Relaxed surfaces of Gd16Si8O37 (P1)

Miller indices refer to the conventional cell with roughly a = 9.4 Å, b = 9.8 Å, c = 9.8 Å, alpha = 94.0°, beta = 73.7°, gamma = 73.8°. A slab's termination, or an adsorbate's site, needn't be the most stable one. Unless it was free, the lattice is the bulk crystal's, which may come from another functional.

A (100) slab (32 Gd, 74 O and 16 Si atoms, net moment 28 μB), relaxed in r2SCAN with the first 53 atoms held:
122
Lattice="9.7986 0 0 0.7071 9.7913 0 0 0 31.0518" pbc="T T F"
O 0.514 3.377 12.195
O 6.735 4.568 12.179
O 3.227 5.527 12.239
O 9.608 6.845 12.191
O 5.797 8.215 12.216
O 7.892 0.564 12.267
O 4.346 1.989 12.266
O 2.139 9.423 12.259
O 7.97 2.66 13.708
Si 8.005 1.02 13.835
O 2.277 1.915 13.765
Si 9.221 6.743 13.774
O 7.578 6.821 13.753
O 3.46 7.535 13.809
Si 3.981 1.955 13.921
Si 3.285 5.831 13.904
O 4.129 0.34 14.375
O 9.467 5.262 14.407
O 4.87 5.513 14.377
Gd 0.463 3.086 14.515
Gd 7.018 4.6 14.529
Gd 5.693 7.941 14.533
O 9.468 0.793 14.557
Gd 2.466 9.484 14.564
O 9.964 7.79 14.72
O 6.916 0.323 14.77
O 8.74 3.707 16.282
O 6.377 6.016 16.365
O 4.259 8.684 16.357
Gd 5.317 0.883 16.507
O 6.18 3.235 16.457
O 1.79 3.789 16.491
Gd 4.185 4.399 16.498
Gd 0.852 5.896 16.494
Gd 9.295 9.233 16.497
O 6.976 8.55 16.641
O 1.68 8.376 16.668
Si 1.885 2.176 17.056
Si 7.63 3.01 17.199
O 3.111 6.34 17.242
O 7.654 1.374 17.329
O 3.576 2.183 17.253
O 8.79 6.961 17.315
Si 7.147 7.067 17.286
Si 3.144 7.989 17.262
O 1.477 2.141 18.704
O 5.302 0.68 18.827
O 7.733 3.475 18.769
O 4.418 4.436 18.8
O 0.787 5.615 18.809
O 6.744 6.994 18.868
O 3.285 8.325 18.853
O 9.619 9.277 18.851
O 8.084 1.165 7.907
O 3.908 1.694 7.925
O 0.982 1.942 7.899
O 3.606 5.911 7.868
O 9.282 6.702 7.912
O 3.608 8.863 7.926
O 6.3 6.786 7.977
Gd 2.583 3.517 8.086
Gd 1.881 7.356 8.096
Gd 7.899 8.381 8.097
Gd 6.209 2.293 8.161
Si 9.102 5.072 8.395
Si 9.602 1.075 8.544
Si 3.811 0.185 8.597
Si 5.092 5.908 8.563
O 10.418 9.207 8.614
O 5.476 0.001 8.698
O 5.268 4.249 8.672
O 1.024 4.985 8.664
O 8.724 5.068 10.127
O 3.463 0.201 10.237
O 9.636 1.402 10.196
O 5.057 6.268 10.209
O 6.347 2.326 10.301
O 2.733 3.505 10.252
O 1.846 7.298 10.264
O 7.983 8.45 10.268
Gd 1.197 5.192 10.966
Gd 10.111 8.909 10.983
Gd 5.746 0.271 11.104
Gd 4.819 4.011 11.066
Gd 7.247 6.59 11.34
Gd 8.253 3.004 11.359
Gd 2.003 1.711 11.453
Gd 3.677 7.83 11.473
Gd 3.852 2.349 19.57
Gd 2.882 5.979 19.612
Gd 7.362 1.083 19.674
Gd 9.107 7.255 19.687
Gd 0.99 0.079 19.925
Gd 9.895 3.786 19.919
Gd 6.259 4.912 20.077
Gd 5.373 8.654 20.076
O 9.302 1.726 20.729
O 3.078 0.539 20.763
O 2.387 3.854 20.79
O 8.405 5.391 20.753
O 4.708 6.569 20.785
O 1.464 7.603 20.823
O 5.962 2.657 20.874
O 7.609 8.804 20.914
Si 2.074 3.862 22.437
O 0.41 4.044 22.37
O 6.035 4.718 22.393
O 5.513 8.919 22.402
O 1.347 9.617 22.39
Si 1.437 7.934 22.465
Si 5.99 2.99 22.61
Si 7.251 8.817 22.647
Gd 3.043 0.353 22.894
Gd 9.436 1.814 22.874
Gd 8.421 5.444 22.925
Gd 4.723 6.478 22.946
O 2.031 2.345 23.1
O 7.639 2.999 23.096
O 2.992 4.981 23.089
O 10.041 7.076 23.074
O 7.081 7.19 23.129
O 2.94 7.912 23.147

A (011) slab (32 Gd, 74 O and 16 Si atoms, net moment 28 μB), relaxed in r2SCAN with the first 55 atoms held:
122
Lattice="9.4207 0 0 0.0783 14.3608 0 0 0 26.7483" pbc="T T F"
O 8.003 6.265 11.023
O 8.159 13.404 11.08
O 3.614 1.715 11.191
O 5.539 7.578 11.165
O 8.175 2.718 11.352
O 8.234 9.948 11.351
Gd 3.597 6.045 11.566
Gd 0.294 11.67 11.621
Gd 3.669 13.238 11.555
Gd 0.139 4.509 11.655
Si 3.009 10.073 11.692
Si 2.865 2.976 11.815
Si 6.683 6.664 11.912
Si 6.771 13.744 11.868
Gd 9.463 8.115 12.036
Gd 9.385 0.9 12.091
Gd 5.996 2.491 12.154
Gd 6.06 9.81 12.177
O 1.496 13.53 12.338
O 1.385 6.286 12.375
O 5.941 5.382 12.514
O 6.042 12.459 12.469
O 1.496 2.631 12.638
O 1.589 9.791 12.574
O 3.96 3.8 12.697
O 3.954 11.061 12.675
O 7.166 0.529 12.956
O 7.305 7.759 12.965
O 3.699 6.671 13.789
O 3.847 13.838 13.783
O 6.893 3.236 14.145
O 9.325 4.575 14.142
O 7.09 10.557 14.131
O 0.109 11.774 14.112
O 5.087 9.028 14.258
O 0.105 0.858 14.4
O 0.193 8.113 14.384
Gd 4.937 4.697 14.599
Gd 4.999 11.922 14.604
Gd 1.517 6.285 14.678
Gd 1.685 13.515 14.663
Si 4.324 0.764 14.772
Si 4.322 7.76 14.853
Si 7.923 4.261 15.049
Si 8.176 11.437 14.963
Gd 1.297 2.724 15.134
Gd 1.445 9.892 15.095
Gd 7.373 1.066 15.224
Gd 7.391 8.393 15.177
O 2.747 4.473 15.388
O 2.832 11.671 15.436
O 2.882 1.022 15.622
O 5.454 6.839 15.618
O 7.443 12.721 15.563
O 3 8.161 15.73
O 0.933 13.8 7.695
O 1.094 6.39 7.866
O 4.333 3.407 7.962
O 4.184 10.622 8.131
O 2.146 1.962 8.246
O 6.87 4.57 8.181
O 6.79 11.762 8.247
O 6.786 0.884 8.4
O 6.841 8.002 8.438
Gd 2.22 4.413 8.547
Gd 2.24 11.84 8.552
Si 1.481 0.57 8.713
Gd 8.314 6.312 8.678
Si 1.617 7.812 8.666
Gd 8.22 13.474 8.678
Si 5.404 4.273 8.825
Si 5.295 11.528 9.005
Gd 4.599 1.296 9.054
Gd 7.979 2.656 9.131
Gd 4.69 8.37 9.125
Gd 7.98 9.853 9.111
O 0.073 4.327 9.349
O 0.112 11.581 9.271
O 4.606 5.534 9.409
O 2.784 14.036 9.417
O 0.18 8.129 9.563
O 0.182 0.91 9.678
O 2.67 7.152 9.79
O 5.815 3.117 9.974
O 5.849 10.201 9.969
O 2.408 11.375 10.716
O 2.367 4.13 10.752
O 5.624 0.229 10.973
O 5.376 14.138 15.727
O 8.561 3.002 16.032
O 8.713 10.306 16.033
O 5.116 4.132 16.747
O 5.192 11.329 16.794
O 8.266 7.071 16.891
O 1.385 13.537 17.041
O 1.436 6.278 17.119
O 8.173 0.348 17.376
O 1.484 2.864 17.424
O 6.587 9.022 17.369
O 1.534 10.033 17.455
Gd 3.036 4.544 17.627
Gd 6.38 5.837 17.636
Gd 3.01 11.741 17.639
Si 5.605 2.753 17.701
Gd 6.326 13.211 17.691
Si 9.436 6.586 17.922
Si 5.657 10.203 17.941
Gd 2.753 0.927 18.013
Si 0.102 13.872 18.049
Gd 2.731 8.083 18.069
Gd 8.775 10.114 18.239
Gd 8.826 2.817 18.254
O 4.198 6.376 18.295
O 4.177 13.528 18.359
O 4.135 2.64 18.513
O 4.197 9.798 18.545
O 6.7 3.634 18.6
O 8.9 5.198 18.57
O 8.995 12.432 18.564
O 0.429 7.888 18.846
O 6.661 11.124 18.83
O 0.663 0.668 19.03

A (01-1) slab (32 Gd, 74 O and 16 Si atoms, net moment 28 μB), relaxed in r2SCAN with the first 58 atoms held:
122
Lattice="9.4207 0 0 3.9419 12.1864 0 0 0 29.875" pbc="T T F"
Gd 7.539 1.82 12.02
Gd 4.833 7.924 12.033
O 2.524 2.363 12.24
O 9.322 8.4 12.199
O 5.327 1.011 12.261
Gd 2.849 4.816 12.311
O 2.66 7.141 12.326
Gd 9.4 10.894 12.261
Si 7.935 7.612 12.54
Si 1.204 1.474 12.64
O 5.011 5.696 12.634
O 11.583 11.784 12.647
O 3.917 9.955 12.816
O 6.531 3.703 12.974
O 6.872 8.537 13.352
O 9.481 2.221 13.553
O 1.827 0.422 13.735
O 8.408 6.523 13.686
Si 12.206 10.72 13.737
Si 5.566 4.707 13.921
O 10.767 5.08 14.015
Gd 3.984 1.351 14.09
Gd 10.627 7.389 14.056
O 10.884 9.844 14.138
O 8.077 11.189 14.09
O 4.124 3.858 14.18
Gd 8.614 4.256 14.224
Gd 5.854 10.397 14.37
O 4.855 8.289 14.87
O 12.971 11.316 15.005
Gd 7.238 7.326 15.647
O 5.531 0.813 15.767
Gd 0.582 1.21 15.786
O 2.738 6.843 15.787
O 2.756 2.036 15.923
Gd 2.538 4.347 15.881
O 9.416 8.128 15.874
Gd 9.329 10.479 15.869
Si 6.951 1.696 16.049
Si 4.106 7.666 16.132
O 9.809 3.466 16.173
O 7.15 9.531 16.281
O 8.134 5.336 16.393
O 5.553 11.443 16.533
O 7.895 0.713 17.037
O 5.201 6.784 16.957
O 6.351 2.666 17.326
O 3.611 8.731 17.284
Si 9.165 4.433 17.419
Si 6.639 10.612 17.414
Gd 4.236 1.767 17.645
O 3.989 4.093 17.631
O 10.716 10.138 17.648
O 10.566 5.339 17.732
Gd 10.802 7.827 17.664
O 7.993 11.462 17.75
Gd 6.179 4.883 17.854
Gd 12.883 10.97 17.898
O 8.001 1.724 7.757
O 5.574 0.559 8.567
O 2.657 2.158 8.735
O 2.812 6.642 8.653
O 7.072 9.771 8.712
Si 4.209 7.555 8.809
O 9.306 8.249 8.831
Gd 9.165 10.49 8.79
Gd 0.547 1.382 8.892
Si 6.927 1.406 8.886
Gd 2.521 4.4 8.863
Gd 7.234 7.53 8.989
O 9.861 3.603 9.062
O 5.192 11.46 9.341
O 7.987 5.412 9.356
O 6.334 2.606 9.9
O 5.148 6.648 9.905
O 7.847 0.586 9.985
O 3.599 8.67 10.028
Si 6.356 10.496 10.04
Si 9.178 4.614 10.124
Gd 4.161 1.656 10.265
Gd 10.898 7.791 10.309
O 10.62 10.171 10.422
O 3.963 4.02 10.459
O 7.772 11.394 10.508
O 10.538 5.44 10.596
Gd 12.815 10.884 10.704
Gd 6.184 4.782 10.785
O 0.454 0.927 11.345
O 7.175 7.027 11.28
O 8.505 3.916 11.417
O 0.528 0.866 18.533
O 7.143 6.951 18.601
O 5.886 10.062 18.702
Gd 7.62 1.758 19.106
Gd 4.858 7.838 19.159
O 2.568 2.363 19.413
O 9.182 8.487 19.401
O 5.401 1.047 19.538
O 2.628 7.088 19.48
Gd 2.842 4.747 19.628
Gd 9.597 10.849 19.627
Si 1.175 1.57 19.826
O 6.744 3.764 19.903
Si 7.834 7.642 19.88
O 11.73 11.739 19.923
O 5.01 5.646 20.023
O 3.849 9.705 20.065
O 9.409 2.475 20.479
O 6.637 8.418 20.664
O 8.558 6.66 20.95
O 1.773 0.573 20.963
Si 5.681 4.457 20.994
Gd 5.942 10.52 20.993
Gd 3.927 1.328 21.104
Gd 10.648 7.473 21.104
Si 12.325 10.628 21.143
Gd 8.682 4.479 21.201
O 7.999 11.291 21.153
O 4.379 3.531 21.28
O 10.809 5.237 21.266
O 10.927 9.714 21.299
O 6.673 4.78 22.2
